Relaxed structures from a DFT study of the aqueous cleavage of the Si-O bond of Si(OH)3-OH by NH2O⁻; 3 further explicit waters

They can include metastable forms and fragments. Learned potentials proposed many of the starting structures.

The reactants' complex (12 H, 1 N, 8 O and 1 Si atoms, charge -1, singlet), relaxed in B3LYP-D4 in a continuum of water:
22
pbc="F F F"
O 1.935 0.1 2.157
Si 0.971 -0.493 0.937
O -0.128 0.55 0.424
O 0.324 -1.877 1.565
O 2.034 -0.883 -0.262
O 0.358 1.559 -1.945
N 1.465 0.77 -2.382
O -2.552 -0.251 -0.181
O -1.868 -2.849 0.215
O -0.64 2.718 1.867
H 1.487 0.33 2.984
H 0.149 1.202 -1.024
H -0.433 -2.278 1.073
H 0.201 3.193 1.94
H 2.2 1.432 -2.65
H 1.168 0.311 -3.249
H -2.206 -1.946 -0.025
H -1.624 0.081 0.041
H -1.628 -3.262 -0.628
H 1.915 -0.326 -1.089
H -2.705 0.017 -1.099
H -0.423 1.901 1.33

The products' complex (12 H, 1 N, 8 O and 1 Si atoms, charge -1, singlet), relaxed in B3LYP-D4 in a continuum of water:
22
pbc="F F F"
O -0.103 -0.974 2.16
Si 0.447 -0.676 0.627
O 0.238 0.819 0.141
O 1.992 -1.226 0.653
O 3.566 -0.19 -1.324
O -0.322 -1.775 -0.411
N -1.743 -1.576 -0.538
O -2.822 -0.286 1.748
O 1.724 1.757 -1.776
O -1.791 2.216 1.02
H -1.053 -0.755 2.277
H -0.978 1.711 0.692
H 2.596 -0.892 -0.058
H 3.624 -0.786 -2.086
H 2.946 0.534 -1.607
H -1.878 -1.109 -1.441
H -2.574 -0.746 0.903
H -2.604 0.657 1.568
H 1.103 1.405 -1.054
H 1.231 1.67 -2.605
H -2.12 -2.521 -0.658
H -1.478 2.744 1.769

An intermediate (12 H, 1 N, 8 O and 1 Si atoms, charge -1, singlet), relaxed in B3LYP-D4 in a continuum of water:
22
pbc="F F F"
O -1.058 0.792 -0.662
Si 0.322 -0.051 -1.205
O 1.145 0.668 -2.487
O 0.771 -1.428 -0.311
O -0.551 -1.116 -2.273
O 1.334 0.875 -0.003
N 1.701 2.2 -0.389
O 0.684 0.687 2.628
O -1.233 -2.737 1.021
O -1.934 -0.133 1.841
H -1.847 0.553 -1.17
H 1.608 1.461 -2.137
H 1.375 -1.217 0.416
H -0.775 -0.699 -3.115
H 1.009 2.835 0.024
H 2.581 2.391 0.098
H 0.966 0.773 1.681
H -0.246 0.389 2.543
H -1.858 -3.104 0.378
H -0.515 -2.332 0.474
H -1.802 -1.09 1.661
H -1.677 0.283 0.986
